Relaxed structures from a DFT study of Ti(cyclo[CCHCHCHCH])(N(CH3)2)3 adsorbed on Si-terminated C54-TiSi2(111)

They can include metastable forms and reference structures, such as a clean host or a free molecule. Learned potentials proposed many of the starting structures, and made any amorphous part.

A slab (C11H22N3Si64Ti33), relaxed in rev-vdW-DF2 with the first 40 atoms held:
133
Lattice="13.9682 0 0 -5.9337 13.0041 0 0 0 27.5" pbc="T T F"
Si 10.981 0.555 6
Si 1.509 2.181 6
Si 6.006 3.806 6
Si 10.502 5.432 6
Si 1.03 7.057 6
Si 5.526 8.683 6
Si -3.946 10.308 6
Si 0.551 11.934 6
Si 8.08 1.548 6.934
Si -1.392 3.174 6.934
Si 3.104 4.799 6.934
Si 7.601 6.425 6.934
Si -1.871 8.05 6.934
Si 2.625 9.676 6.934
Si 7.122 11.301 6.934
Si -2.35 12.927 6.934
Ti 13.449 0.798 7.256
Ti 3.977 2.423 7.256
Ti 8.473 4.049 7.256
Ti -0.999 5.674 7.256
Ti 3.498 7.3 7.256
Ti 7.994 8.925 7.256
Ti -1.478 10.551 7.256
Ti 3.019 12.176 7.256
Ti 6.051 0.165 8.19
Ti 10.548 1.791 8.19
Ti 1.076 3.416 8.19
Ti 5.572 5.042 8.19
Ti 10.068 6.667 8.19
Ti 0.597 8.293 8.19
Ti 5.093 9.918 8.19
Ti -4.379 11.544 8.19
Si 1.948 1.04 8.512
Si 6.445 2.666 8.512
Si 10.941 4.291 8.512
Si 1.469 5.917 8.512
Si 5.965 7.542 8.512
Si -3.506 9.168 8.512
Si 0.99 10.793 8.512
Si 5.486 12.419 8.512
Si 8.51 0.458 9.453
Si 12.999 2.079 9.451
Si 3.541 3.705 9.451
Si 8.022 5.329 9.46
Si -1.441 6.944 9.453
Si 3.044 8.581 9.454
Si 7.552 10.199 9.456
Si -1.924 11.821 9.454
Si 4.334 1.285 9.732
Si 8.833 2.918 9.739
Si -0.635 4.554 9.722
Si 3.845 6.177 9.748
Si 8.354 7.79 9.734
Si -1.124 9.407 9.723
Si 3.377 11.055 9.715
Si 7.869 12.668 9.725
Si 10.914 0.661 10.546
Si 1.453 2.285 10.53
Si 10.418 5.534 10.547
Si 5.449 8.788 10.535
Si -4.012 10.408 10.546
Si 0.473 12.06 10.526
Si 5.95 3.916 10.557
Si 1.004 7.174 10.693
Ti 6.815 1.524 11.139
Ti 11.308 3.153 11.127
Ti 1.857 4.763 11.146
Ti 6.332 6.408 11.143
Ti -3.139 8.02 11.117
Ti 1.344 9.692 11.052
Ti 5.863 11.276 11.12
Ti -3.618 12.895 11.114
Ti 13.362 0.9 11.895
Ti 3.896 2.544 11.893
Ti 8.387 4.18 11.904
Ti -1.065 5.786 11.909
Ti 7.918 9.048 11.897
Ti -1.535 10.647 11.896
Ti 2.938 12.323 11.883
Ti 3.366 7.415 11.974
Si -0.264 3.416 12.171
Si 4.228 5.064 12.23
Si -0.666 8.272 12.169
Si 3.74 9.982 12.2
Si 4.678 0.2 12.254
Si 9.19 1.845 12.277
Si 8.719 6.713 12.27
Si 8.25 11.576 12.264
Si 11.069 0.442 12.907
Si 1.603 1.981 12.874
Si 6.101 3.675 12.924
Si 10.607 5.327 12.906
Si 5.618 8.622 12.886
Si -3.837 10.17 12.905
Si 0.651 11.87 12.878
Si 1.068 6.211 13.351
C 2.194 7.637 14.087
H 0.823 9.388 14.161
C 1.707 8.899 14.561
H 1.861 3.475 14.916
H -0.418 3.89 14.874
H 3.977 6.463 14.851
C 3.356 7.354 14.917
H 3.073 4.733 15.152
N 1.037 5.423 15.152
H -1.092 5.496 15.226
C 2.073 4.409 15.464
C -0.27 4.81 15.468
H -1.59 9.378 15.516
C 2.49 9.346 15.64
C 3.516 8.389 15.865
H -0.069 10.218 15.912
H 2.338 10.265 16.204
Ti 1.442 7.266 16.25
C -0.799 9.491 16.284
H 2.074 4.191 16.545
H -0.309 4.532 16.536
H -2.008 7.124 16.646
N -0.179 8.212 16.59
H 4.298 8.451 16.619
H 3.829 5.754 17.229
H -1.272 9.913 17.19
C -1.131 7.346 17.284
H -0.671 6.389 17.576
N 2.09 6.709 17.988
C 3.38 6.063 18.181
H -1.496 7.832 18.208
H 4.094 6.739 18.694
H 3.275 5.158 18.811
H 0.621 7.7 19.148
C 1.561 7.152 19.27
H 2.281 7.821 19.782
H 1.383 6.291 19.943

A slab (C11H22N3Si64Ti33), relaxed in rev-vdW-DF2 with the first 40 atoms held:
133
Lattice="13.9682 0 0 -5.9337 13.0041 0 0 0 27.5" pbc="T T F"
Si 10.981 0.555 6
Si 1.509 2.181 6
Si 6.006 3.806 6
Si 10.502 5.432 6
Si 1.03 7.057 6
Si 5.526 8.683 6
Si -3.946 10.308 6
Si 0.551 11.934 6
Si 8.08 1.548 6.934
Si -1.392 3.174 6.934
Si 3.104 4.799 6.934
Si 7.601 6.425 6.934
Si -1.871 8.05 6.934
Si 2.625 9.676 6.934
Si 7.122 11.301 6.934
Si -2.35 12.927 6.934
Ti 13.449 0.798 7.256
Ti 3.977 2.423 7.256
Ti 8.473 4.049 7.256
Ti -0.999 5.674 7.256
Ti 3.498 7.3 7.256
Ti 7.994 8.925 7.256
Ti -1.478 10.551 7.256
Ti 3.019 12.176 7.256
Ti 6.051 0.165 8.19
Ti 10.548 1.791 8.19
Ti 1.076 3.416 8.19
Ti 5.572 5.042 8.19
Ti 10.068 6.667 8.19
Ti 0.597 8.293 8.19
Ti 5.093 9.918 8.19
Ti -4.379 11.544 8.19
Si 1.948 1.04 8.512
Si 6.445 2.666 8.512
Si 10.941 4.291 8.512
Si 1.469 5.917 8.512
Si 5.965 7.542 8.512
Si -3.506 9.168 8.512
Si 0.99 10.793 8.512
Si 5.486 12.419 8.512
Si 8.51 0.442 9.453
Si 12.995 2.079 9.454
Si 3.535 3.697 9.456
Si 8.027 5.319 9.455
Si -1.441 6.96 9.453
Si 3.048 8.581 9.451
Si 7.558 10.207 9.451
Si -1.929 11.831 9.46
Si 4.337 1.288 9.734
Si 8.828 2.904 9.724
Si -0.641 4.553 9.714
Si 3.852 6.167 9.725
Si 8.351 7.787 9.732
Si -1.118 9.42 9.739
Si 3.382 11.056 9.722
Si 7.862 12.679 9.747
Si 1.433 2.286 10.534
Si 5.941 3.906 10.547
Si 10.424 5.558 10.527
Si 0.963 7.164 10.546
Si 5.47 8.788 10.53
Si 0.468 12.036 10.546
Si -4 10.418 10.557
Si 10.954 0.673 10.691
Ti 6.815 1.518 11.119
Ti 11.295 3.19 11.053
Ti 1.847 4.775 11.12
Ti 6.333 6.393 11.115
Ti -3.136 8.026 11.139
Ti 1.357 9.655 11.127
Ti 5.873 11.266 11.149
Ti -3.619 12.911 11.142
Ti 3.903 2.547 11.897
Ti 8.418 4.144 11.898
Ti -1.079 5.822 11.883
Ti 3.411 7.402 11.895
Ti 7.914 9.045 11.893
Ti -1.564 10.682 11.904
Ti 2.951 12.288 11.908
Ti 13.319 0.913 11.971
Si 9.289 1.769 12.18
Si -0.277 3.481 12.199
Si 3.753 9.918 12.175
Si 8.247 11.565 12.225
Si 4.702 0.211 12.27
Si 4.234 5.074 12.264
Si 8.696 6.701 12.254
Si -0.761 8.347 12.277
Si 1.602 2.123 12.884
Si 6.115 3.668 12.906
Si 10.603 5.368 12.879
Si 1.118 6.944 12.907
Si 5.62 8.484 12.874
Si -3.85 10.176 12.925
Si 0.656 11.829 12.905
Si 5.079 12.729 13.351
C 12.15 1.138 14.084
H 10.797 2.902 14.18
C 11.683 2.404 14.566
H 7.995 12.945 14.822
C 13.322 0.841 14.894
H 5.81 9.983 14.913
H 3.537 10.468 14.872
H 7.055 11.211 15.134
N 5.039 11.951 15.158
H 2.915 12.087 15.259
C 6.052 10.912 15.458
C 3.718 11.372 15.48
C 12.49 2.843 15.631
H 8.397 2.905 15.618
C -0.459 1.875 15.839
H 9.938 3.734 15.95
H -1.61 3.764 16.198
Ti 11.438 0.772 16.262
C 9.216 3.016 16.354
H 6.06 10.692 16.539
H 3.683 11.079 16.544
N 9.836 1.733 16.645
H 0.336 1.929 16.579
H 8 0.664 16.78
H 7.884 12.206 17.168
H 8.782 3.449 17.274
C 8.905 0.879 17.379
H 3.433 12.921 17.653
N 12.126 0.199 17.979
C 7.474 12.53 18.133
H 8.584 1.369 18.318
H 0.185 0.186 18.619
H 7.369 11.63 18.769
H 10.722 1.232 19.183
C 11.653 0.662 19.275
H 12.405 1.316 19.759
H 5.543 12.813 19.959

A slab (C11H22N3Si64Ti33), relaxed in rev-vdW-DF2 with the first 40 atoms held:
133
Lattice="13.9682 0 0 -5.9337 13.0041 0 0 0 27.5" pbc="T T F"
Si 10.981 0.555 6
Si 1.509 2.181 6
Si 6.006 3.806 6
Si 10.502 5.432 6
Si 1.03 7.057 6
Si 5.526 8.683 6
Si -3.946 10.308 6
Si 0.551 11.934 6
Si 8.08 1.548 6.934
Si -1.392 3.174 6.934
Si 3.104 4.799 6.934
Si 7.601 6.425 6.934
Si -1.871 8.05 6.934
Si 2.625 9.676 6.934
Si 7.122 11.301 6.934
Si -2.35 12.927 6.934
Ti 13.449 0.798 7.256
Ti 3.977 2.423 7.256
Ti 8.473 4.049 7.256
Ti -0.999 5.674 7.256
Ti 3.498 7.3 7.256
Ti 7.994 8.925 7.256
Ti -1.478 10.551 7.256
Ti 3.019 12.176 7.256
Ti 6.051 0.165 8.19
Ti 10.548 1.791 8.19
Ti 1.076 3.416 8.19
Ti 5.572 5.042 8.19
Ti 10.068 6.667 8.19
Ti 0.597 8.293 8.19
Ti 5.093 9.918 8.19
Ti -4.379 11.544 8.19
Si 1.948 1.04 8.512
Si 6.445 2.666 8.512
Si 10.941 4.291 8.512
Si 1.469 5.917 8.512
Si 5.965 7.542 8.512
Si -3.506 9.168 8.512
Si 0.99 10.793 8.512
Si 5.486 12.419 8.512
Si 3.531 3.722 9.447
Si 8.486 0.462 9.457
Si 13.008 2.079 9.458
Si 8.027 5.329 9.458
Si -1.443 6.954 9.456
Si 3.045 8.586 9.46
Si 7.547 10.204 9.454
Si -1.918 11.84 9.469
Si 4.323 1.314 9.741
Si 8.837 2.922 9.739
Si -0.64 4.548 9.738
Si 3.858 6.176 9.74
Si 8.353 7.795 9.738
Si -1.117 9.414 9.726
Si 3.38 11.05 9.729
Si 7.871 12.67 9.737
Si 10.908 0.665 10.537
Si 1.453 2.286 10.532
Si 5.932 3.895 10.528
Si 10.44 5.544 10.545
Si 5.459 8.788 10.548
Si -4.016 10.425 10.522
Si 0.486 12.027 10.515
Si 0.968 7.173 10.554
Ti 11.313 3.153 11.133
Ti 1.846 4.773 11.133
Ti 6.333 6.394 11.136
Ti -3.142 8.031 11.133
Ti 5.864 11.282 11.122
Ti -3.592 12.909 11.145
Ti 6.796 1.491 11.199
Ti 1.36 9.676 11.166
Ti 13.371 0.941 11.895
Ti 3.893 2.569 11.918
Ti 8.409 4.186 11.898
Ti -1.083 5.815 11.902
Ti 3.405 7.445 11.903
Ti 7.91 9.067 11.896
Ti -1.534 10.687 11.862
Ti 2.922 12.315 11.876
Si -0.768 8.343 12.242
Si 3.754 9.98 12.245
Si 9.186 1.846 12.267
Si -0.297 3.484 12.276
Si 4.195 5.113 12.285
Si 8.707 6.726 12.263
Si 8.233 11.611 12.274
Si 4.676 0.177 12.606
Si 11.077 0.458 12.887
Si 1.581 2.106 12.89
Si 6.1 3.779 12.872
Si 10.592 5.336 12.907
Si 1.115 6.949 12.919
Si 5.62 8.578 12.912
Si -3.843 10.229 12.859
Si 0.642 11.743 13.005
C 4.387 0.676 14.443
H 2.938 12.055 14.607
H 2.033 9.852 14.744
H -3.41 12.499 14.834
H 0.303 9.572 15.035
H -1.804 10.225 15.002
N 0.873 11.635 14.979
H 7.897 0.469 15.091
H 6.026 2.082 15.053
C 3.262 0.209 15.2
C 5.105 1.56 15.311
C 1.153 10.209 15.31
C 2.115 12.399 15.268
C -2.191 9.992 16.011
H -3.296 10.068 15.956
H -1.929 8.936 16.22
H 2.435 12.241 16.309
Ti -0.709 12.386 16.298
H 1.364 10.097 16.385
C 3.292 0.784 16.487
C 4.435 1.625 16.557
N -1.635 10.883 17.014
H 2.581 0.602 17.291
H 6.883 1.864 17.398
H 4.725 2.217 17.421
N 0.451 12.84 17.774
C 7.058 1.072 18.134
H 8.152 0.912 18.193
H -3.367 10.894 18.231
C -2.272 10.737 18.305
H 0.422 10.818 18.427
H 1.997 11.64 18.601
H -2.114 9.719 18.711
C 0.899 11.774 18.669
H -1.867 11.462 19.024
H 6.733 1.434 19.13
H 0.672 12.026 19.724

A slab (C11H22N3Si64Ti33), relaxed in rev-vdW-DF2 with the first 40 atoms held:
133
Lattice="13.9682 0 0 -5.9337 13.0041 0 0 0 27.5" pbc="T T F"
Si 10.981 0.555 6
Si 1.509 2.181 6
Si 6.006 3.806 6
Si 10.502 5.432 6
Si 1.03 7.057 6
Si 5.526 8.683 6
Si -3.946 10.308 6
Si 0.551 11.934 6
Si 8.08 1.548 6.934
Si -1.392 3.174 6.934
Si 3.104 4.799 6.934
Si 7.601 6.425 6.934
Si -1.871 8.05 6.934
Si 2.625 9.676 6.934
Si 7.122 11.301 6.934
Si -2.35 12.927 6.934
Ti 13.449 0.798 7.256
Ti 3.977 2.423 7.256
Ti 8.473 4.049 7.256
Ti -0.999 5.674 7.256
Ti 3.498 7.3 7.256
Ti 7.994 8.925 7.256
Ti -1.478 10.551 7.256
Ti 3.019 12.176 7.256
Ti 6.051 0.165 8.19
Ti 10.548 1.791 8.19
Ti 1.076 3.416 8.19
Ti 5.572 5.042 8.19
Ti 10.068 6.667 8.19
Ti 0.597 8.293 8.19
Ti 5.093 9.918 8.19
Ti -4.379 11.544 8.19
Si 1.948 1.04 8.512
Si 6.445 2.666 8.512
Si 10.941 4.291 8.512
Si 1.469 5.917 8.512
Si 5.965 7.542 8.512
Si -3.506 9.168 8.512
Si 0.99 10.793 8.512
Si 5.486 12.419 8.512
Si 8.496 0.461 9.455
Si 12.998 2.079 9.458
Si 3.534 3.715 9.452
Si 8.03 5.33 9.462
Si -1.445 6.954 9.458
Si 3.055 8.581 9.46
Si 7.542 10.198 9.455
Si -1.931 11.83 9.452
Si 4.316 1.312 9.731
Si 8.838 2.925 9.739
Si -0.638 4.546 9.74
Si 3.863 6.171 9.739
Si 8.358 7.797 9.747
Si -1.117 9.412 9.704
Si 3.382 11.048 9.734
Si 7.869 12.668 9.726
Si 10.907 0.657 10.548
Si 1.44 2.276 10.51
Si 5.945 3.901 10.547
Si 0.976 7.164 10.549
Si 0.5 12.032 10.526
Si 10.442 5.552 10.556
Si 5.46 8.79 10.554
Si -4.029 10.421 10.575
Ti 11.302 3.147 11.126
Ti 1.841 4.756 11.137
Ti 6.339 6.398 11.147
Ti 1.367 9.665 11.14
Ti 5.876 11.281 11.139
Ti -3.619 12.894 11.093
Ti 6.807 1.498 11.167
Ti -3.129 8.049 11.162
Ti -1.536 10.654 11.843
Ti 13.363 0.922 11.892
Ti 3.906 2.533 11.946
Ti 8.411 4.18 11.906
Ti -1.086 5.815 11.9
Ti 3.421 7.433 11.902
Ti 7.95 9.071 11.909
Ti 2.901 12.307 11.889
Si -0.738 8.332 12.227
Si 9.19 1.833 12.271
Si -0.346 3.482 12.283
Si 4.216 5.087 12.266
Si 8.719 6.725 12.278
Si 3.758 9.977 12.27
Si 8.336 11.572 12.275
Si 4.685 0.13 12.395
Si 11.066 0.425 12.905
Si 1.557 2.2 12.855
Si 6.108 3.715 12.904
Si 10.598 5.316 12.919
Si 1.129 6.894 12.906
Si 5.653 8.597 12.918
Si 0.647 11.646 13.02
Si -3.696 10.389 13.108
C 4.224 0.617 14.198
H 2.076 0.014 14.361
H 1.846 9.566 14.491
H 0.133 9.196 14.735
H -2.324 8.501 14.817
C 2.998 0.296 14.868
H 9.888 8.268 14.935
N 0.628 11.272 14.912
N -3.455 10.313 14.999
H 6.191 1.192 15.058
C 0.954 9.835 15.089
C 5.161 0.895 15.234
H 7.671 0.053 15.345
C -3.235 8.874 15.31
Ti -1.53 11.56 15.418
H 2.664 11.557 15.461
H -4.97 11.739 15.504
H 8.484 10.042 15.584
C 1.678 12.011 15.661
C -4.642 10.73 15.782
H 1.174 9.625 16.144
C 3.189 0.375 16.267
H -3.163 8.731 16.396
C 4.547 0.733 16.491
H -0.875 8.881 16.572
H 1.475 11.963 16.745
H -4.41 10.705 16.86
H 2.432 0.191 17.026
N -1.419 10.844 17.235
H 5.034 0.871 17.453
C -1.011 9.46 17.488
H -1.769 8.939 18.104
H -0.061 9.432 18.058
C -1.686 11.433 18.543
H -2.07 12.452 18.482
H -2.431 10.825 19.093
H -0.768 11.445 19.163
